Relaxed structures: Pnnm FeSe2(101) on I-4 InPS4(100)

3 cells of FeSe2(101) on 2 of InPS4(100), with [010] along [010]; the film is strained by +1.3% and −1.9% in the plane and +0.2% along its normal. The learned potential PET-MAD placed the film on the substrate, for up to three pairs of terminations. DFT then relaxed up to 6 Å on each side of the interface, with the rest of the substrate held and the rest of the film rigid, and the same atoms of each slab alone.

The interface (48 Fe, 14 In, 14 P, 56 S and 96 Se atoms), relaxed in r2SCAN+rVV10:
228
Lattice="5.6373 0 0 0 18.1162 0 0 0 56" pbc="T T F"
S 3.793 7.943 6.916
S 3.793 17.001 6.916
S 1.341 5.667 7.07
S 1.341 14.725 7.07
P 2.586 6.724 8.073
P 2.586 15.782 8.073
In 5.181 8.206 8.918
In 5.181 17.264 8.918
S 4.073 5.721 9.229
S 4.073 14.779 9.229
S 1.815 7.907 9.628
S 1.815 16.965 9.628
S 1.068 3.353 9.731
S 1.068 12.412 9.731
S 4.233 1.204 9.99
S 4.233 10.263 9.99
P 5.627 2.244 11.071
In 2.818 4.534 11.074
P 5.627 11.303 11.071
In 2.818 13.592 11.074
S 1.331 1.145 12.146
S 1.331 10.203 12.146
S 4.546 3.345 12.427
S 4.546 12.403 12.427
S 3.909 7.874 12.548
S 3.909 16.932 12.548
S 1.47 5.713 12.806
S 1.47 14.771 12.806
In 0 0 13.897
P 2.819 6.794 13.897
In 0 9.058 13.897
P 2.819 15.852 13.897
S 4.167 5.713 14.987
S 4.167 14.771 14.987
S 1.728 7.874 15.245
S 1.728 16.932 15.245
S 1.091 3.345 15.367
S 1.091 12.403 15.367
S 4.289 1.184 15.624
S 4.289 10.242 15.624
P 0 2.264 16.715
In 2.819 4.529 16.715
P 0 11.323 16.715
In 2.819 13.587 16.715
S 1.349 1.184 17.806
S 1.349 10.242 17.806
S 4.546 3.345 18.064
S 4.546 12.403 18.064
S 3.909 7.874 18.185
S 3.909 16.932 18.185
S 1.47 5.713 18.443
S 1.47 14.771 18.443
In 0 0 19.534
P 2.819 6.794 19.534
In 0 9.058 19.534
P 2.819 15.852 19.534
S 4.167 5.713 20.625
S 4.167 14.771 20.625
S 1.102 3.521 20.932
S 1.727 7.883 20.886
S 1.737 16.935 20.893
S 1.055 12.491 21.126
S 4.368 1.257 21.245
S 4.311 10.224 21.288
P 0.136 2.337 22.284
In 2.833 4.534 22.402
P 5.624 11.311 22.419
In 2.821 13.692 22.412
S 1.517 1.354 23.377
S 1.318 10.282 23.581
S 4.884 16.755 23.578
S 4.642 3.357 23.696
S 4.043 7.66 23.838
S 4.424 12.298 23.75
S 1.439 5.822 24.068
S 2.069 15.051 24.353
P 3.83 15.871 25.01
P 2.91 6.638 25.238
In 0.008 8.897 25.222
In 5.444 0.675 25.275
S 4.886 14.299 25.977
S 3.806 5.163 26.259
S 2.195 8.286 26.406
S 3.32 17.29 26.428
Se 0.686 18.073 27.817
Se 5.048 2.861 27.898
Se 0.771 5.802 27.882
Se 5.099 8.936 27.94
Se 0.766 11.929 27.913
Se 5.111 14.997 28.108
Fe 4.317 5.053 28.546
Fe 1.504 7.988 28.515
Fe 4.276 17.065 28.475
Fe 4.375 11.055 28.649
Fe 1.397 2.016 28.671
Fe 1.445 14.026 28.691
Se 3.516 1.186 29.095
Se 2.199 4.21 29.091
Se 3.564 7.153 29.132
Se 2.252 10.216 29.105
Se 3.53 13.202 29.133
Se 2.185 16.251 29.151
Se 5.034 17.05 30.747
Se 0.721 1.952 30.793
Se 5.034 4.958 30.753
Se 0.76 7.973 30.759
Se 5.06 11 30.8
Se 0.742 14.015 30.84
Fe 4.29 1.092 31.375
Fe 1.473 4.112 31.378
Fe 4.303 7.147 31.368
Fe 1.49 10.149 31.382
Fe 4.302 13.155 31.388
Fe 1.474 16.174 31.404
Se 2.209 0.258 31.995
Se 3.562 3.289 31.981
Se 2.213 6.302 31.985
Se 3.57 9.312 31.993
Se 2.224 12.321 32.01
Se 3.565 15.366 31.989
Se 5.029 1.067 33.63
Se 0.749 4.087 33.629
Se 5.029 7.106 33.63
Se 0.749 10.125 33.629
Se 5.029 13.145 33.63
Se 0.749 16.164 33.629
Fe 1.479 0.238 34.24
Fe 4.299 3.259 34.242
Fe 1.479 6.277 34.24
Fe 4.299 9.298 34.242
Fe 1.479 12.316 34.24
Fe 4.299 15.337 34.242
Se 2.208 2.433 34.851
Se 3.568 5.454 34.852
Se 2.208 8.471 34.851
Se 3.568 11.492 34.852
Se 2.208 14.51 34.851
Se 3.568 17.531 34.852
Se 0.749 0.217 36.493
Se 5.029 3.236 36.494
Se 0.749 6.256 36.493
Se 5.029 9.275 36.494
Se 0.749 12.294 36.493
Se 5.029 15.314 36.494
Fe 1.479 2.407 37.104
Fe 4.299 5.428 37.107
Fe 1.479 8.446 37.104
Fe 4.299 11.467 37.107
Fe 1.479 14.485 37.104
Fe 4.299 17.506 37.107
Se 3.568 1.584 37.716
Se 2.208 4.602 37.715
Se 3.568 7.623 37.716
Se 2.208 10.64 37.715
Se 3.568 13.661 37.716
Se 2.208 16.679 37.715
Se 0.749 2.386 39.357
Se 5.029 5.406 39.358
Se 0.749 8.425 39.357
Se 5.029 11.444 39.358
Se 0.749 14.464 39.357
Se 5.029 17.483 39.358
Fe 4.299 1.559 39.971
Fe 1.479 4.577 39.969
Fe 4.299 7.597 39.971
Fe 1.479 10.615 39.969
Fe 4.299 13.636 39.971
Fe 1.479 16.654 39.969
Se 2.208 0.732 40.579
Se 3.568 3.753 40.58
Se 2.208 6.771 40.579
Se 3.568 9.792 40.58
Se 2.208 12.81 40.579
Se 3.568 15.831 40.58
Se 5.029 1.536 42.222
Se 0.749 4.555 42.222
Se 5.029 7.575 42.222
Se 0.749 10.594 42.222
Se 5.029 13.613 42.222
Se 0.749 16.633 42.222
Fe 1.479 0.707 42.833
Fe 4.299 3.728 42.835
Fe 1.479 6.746 42.833
Fe 4.299 9.767 42.835
Fe 1.479 12.785 42.833
Fe 4.299 15.805 42.835
Se 2.208 2.901 43.443
Se 3.568 5.922 43.444
Se 2.208 8.94 43.443
Se 3.568 11.961 43.444
Se 2.208 14.979 43.443
Se 3.568 18 43.444
Se 0.74 0.686 45.08
Se 5.036 3.705 45.08
Se 0.74 6.725 45.08
Se 5.036 9.744 45.08
Se 0.74 12.764 45.08
Se 5.036 15.783 45.08
Fe 1.48 2.87 45.692
Fe 4.296 5.891 45.694
Fe 1.48 8.909 45.692
Fe 4.296 11.93 45.694
Fe 1.48 14.947 45.692
Fe 4.296 17.969 45.694
Se 3.557 2.017 46.256
Se 2.218 5.034 46.255
Se 3.557 8.056 46.256
Se 2.218 11.073 46.255
Se 3.557 14.095 46.256
Se 2.218 17.111 46.255
Se 0.735 2.733 48
Se 5.044 5.752 48.001
Se 0.735 8.771 48
Se 5.044 11.791 48.001
Se 0.735 14.81 48
Se 5.044 17.83 48.001
Fe 4.224 1.936 48.385
Fe 1.555 4.955 48.385
Fe 4.224 7.975 48.385
Fe 1.555 10.993 48.385
Fe 4.224 14.013 48.385
Fe 1.555 17.032 48.385
Se 2.215 1.06 49.114
Se 3.562 4.083 49.113
Se 2.215 7.099 49.114
Se 3.562 10.122 49.113
Se 2.215 13.137 49.114
Se 3.562 16.16 49.113

The strained slab of Pnnm FeSe2(101) alone (48 Fe and 96 Se atoms), relaxed in r2SCAN+rVV10:
144
Lattice="5.6373 0 0 0 18.1162 0 0 0 34.56" pbc="T T F"
Se 5.098 2.94 6.71
Se 0.786 5.959 6.71
Se 5.098 8.979 6.71
Se 0.785 11.998 6.71
Se 5.098 15.017 6.71
Se 0.786 18.037 6.71
Fe 1.463 2.023 7.422
Fe 4.42 5.043 7.422
Fe 1.463 8.062 7.422
Fe 4.42 11.081 7.422
Fe 1.463 14.1 7.422
Fe 4.42 17.12 7.422
Se 3.604 1.226 7.815
Se 2.28 4.245 7.815
Se 3.604 7.264 7.815
Se 2.28 10.284 7.815
Se 3.604 13.303 7.815
Se 2.28 16.322 7.815
Se 0.786 1.985 9.549
Se 5.098 5.004 9.549
Se 0.786 8.024 9.549
Se 5.098 11.043 9.549
Se 0.786 14.062 9.549
Se 5.098 17.082 9.549
Fe 4.355 1.113 10.129
Fe 1.528 4.132 10.129
Fe 4.355 7.152 10.129
Fe 1.528 10.171 10.129
Fe 4.355 13.191 10.129
Fe 1.528 16.21 10.129
Se 2.271 0.286 10.733
Se 3.613 3.306 10.734
Se 2.271 6.325 10.733
Se 3.613 9.345 10.734
Se 2.271 12.363 10.733
Se 3.613 15.383 10.734
Se 5.082 1.09 12.372
Se 0.802 4.109 12.372
Se 5.082 7.129 12.372
Se 0.802 10.148 12.372
Se 5.082 13.168 12.372
Se 0.802 16.187 12.372
Fe 1.532 0.261 12.983
Fe 4.352 3.282 12.985
Fe 1.532 6.3 12.983
Fe 4.352 9.321 12.985
Fe 1.532 12.339 12.983
Fe 4.352 15.36 12.985
Se 2.261 2.456 13.593
Se 3.622 5.476 13.595
Se 2.261 8.494 13.593
Se 3.622 11.515 13.595
Se 2.261 14.533 13.593
Se 3.622 17.554 13.595
Se 0.802 0.24 15.236
Se 5.082 3.259 15.236
Se 0.802 6.279 15.236
Se 5.082 9.298 15.236
Se 0.802 12.317 15.236
Se 5.082 15.337 15.236
Fe 1.532 2.43 15.847
Fe 4.352 5.451 15.849
Fe 1.532 8.469 15.847
Fe 4.352 11.49 15.849
Fe 1.532 14.508 15.847
Fe 4.352 17.529 15.849
Se 3.622 1.607 16.459
Se 2.261 4.625 16.457
Se 3.622 7.646 16.459
Se 2.261 10.664 16.457
Se 3.622 13.684 16.459
Se 2.261 16.702 16.457
Se 0.802 2.409 18.1
Se 5.082 5.429 18.101
Se 0.802 8.448 18.1
Se 5.082 11.467 18.101
Se 0.802 14.487 18.1
Se 5.082 17.506 18.101
Fe 4.352 1.582 18.713
Fe 1.532 4.6 18.711
Fe 4.352 7.62 18.713
Fe 1.532 10.638 18.711
Fe 4.352 13.659 18.713
Fe 1.532 16.677 18.711
Se 2.261 0.755 19.322
Se 3.622 3.776 19.323
Se 2.261 6.794 19.322
Se 3.622 9.815 19.323
Se 2.261 12.833 19.322
Se 3.622 15.854 19.323
Se 5.082 1.559 20.965
Se 0.802 4.578 20.964
Se 5.082 7.598 20.965
Se 0.802 10.617 20.964
Se 5.082 13.636 20.965
Se 0.802 16.656 20.964
Fe 1.532 0.73 21.575
Fe 4.352 3.751 21.578
Fe 1.532 6.769 21.575
Fe 4.352 9.79 21.578
Fe 1.532 12.808 21.575
Fe 4.352 15.828 21.578
Se 2.261 2.924 22.186
Se 3.622 5.945 22.187
Se 2.261 8.963 22.186
Se 3.622 11.984 22.187
Se 2.261 15.002 22.186
Se 3.622 18.023 22.187
Se 0.793 0.709 23.822
Se 5.089 3.728 23.823
Se 0.793 6.748 23.822
Se 5.089 9.767 23.823
Se 0.793 12.787 23.822
Se 5.089 15.806 23.823
Fe 1.533 2.893 24.435
Fe 4.349 5.914 24.437
Fe 1.533 8.932 24.435
Fe 4.349 11.953 24.437
Fe 1.533 14.97 24.435
Fe 4.349 17.992 24.437
Se 3.61 2.04 24.998
Se 2.271 5.057 24.998
Se 3.61 8.079 24.998
Se 2.271 11.096 24.998
Se 3.61 14.118 24.998
Se 2.271 17.134 24.998
Se 0.788 2.756 26.742
Se 5.097 5.775 26.743
Se 0.788 8.794 26.742
Se 5.097 11.814 26.743
Se 0.788 14.833 26.742
Se 5.097 17.853 26.743
Fe 4.277 1.959 27.127
Fe 1.608 4.978 27.128
Fe 4.277 7.998 27.127
Fe 1.608 11.016 27.128
Fe 4.277 14.036 27.127
Fe 1.608 17.055 27.128
Se 2.268 1.083 27.857
Se 3.615 4.106 27.855
Se 2.268 7.122 27.857
Se 3.615 10.145 27.855
Se 2.268 13.16 27.857
Se 3.615 16.183 27.855
